Relaxed structures: P-421m AgYTe2(100) on P42/mnm TiO2(100)

2 cells of AgYTe2(100) on 5 of TiO2(100), with [001] along [010]; the film is strained by +3.8% and −1.0% in the plane and −0.9% along its normal. The learned potential PET-MAD placed the film on the substrate, for up to three pairs of terminations. DFT then relaxed up to 6 Å on each side of the interface, with the rest of the substrate held and the rest of the film rigid, and the same atoms of each slab alone.

The strained slab of P-421m AgYTe2(100) alone (14 Ag, 28 Te and 14 Y atoms), relaxed in r2SCAN+rVV10:
56
Lattice="0 4.5875 0 -14.787 0 0 0 0 38.4" pbc="T T F"
Te -9.321 1.397 6.969
Te -1.924 1.392 6.971
Y -10.39 3.708 8.582
Y -2.996 3.703 8.582
Ag -7.589 1.114 9.042
Ag -0.19 1.108 9.041
Te -12.252 1.412 9.82
Te -4.859 1.408 9.818
Te -8.494 3.615 10.858
Te -1.1 3.614 10.86
Ag -10.733 0.356 12.095
Ag -3.339 0.357 12.097
Y -14.231 1.273 12.169
Y -6.837 1.273 12.169
Te -12.784 3.59 13.575
Te -5.39 3.59 13.575
Te -9.098 1.555 14.236
Te -1.704 1.555 14.236
Ag -14.295 0.281 15.666
Ag -6.901 0.281 15.666
Y -10.598 3.889 15.673
Y -3.204 3.889 15.673
Te -12.096 1.549 17.101
Te -4.703 1.549 17.101
Te -8.392 3.587 17.767
Te -0.999 3.587 17.767
Ag -10.587 0.271 19.196
Ag -3.193 0.271 19.196
Y -14.282 1.249 19.2
Y -6.889 1.249 19.2
Te -12.784 3.59 20.631
Te -5.39 3.59 20.631
Te -9.098 1.555 21.292
Te -1.704 1.555 21.292
Ag -14.295 0.281 22.723
Ag -6.901 0.281 22.723
Y -10.598 3.889 22.73
Y -3.204 3.889 22.73
Te -12.096 1.549 24.158
Te -4.703 1.549 24.158
Te -8.392 3.587 24.824
Te -0.999 3.587 24.824
Y -14.343 1.28 26.239
Y -6.949 1.28 26.239
Ag -10.445 0.323 26.259
Ag -3.052 0.323 26.259
Te -12.685 3.614 27.546
Te -5.291 3.614 27.546
Te -8.948 1.395 28.556
Te -1.554 1.395 28.556
Ag -13.629 1.093 29.351
Ag -6.236 1.093 29.351
Y -10.78 3.713 29.81
Y -3.387 3.713 29.81
Te -11.85 1.408 31.397
Te -4.457 1.408 31.397
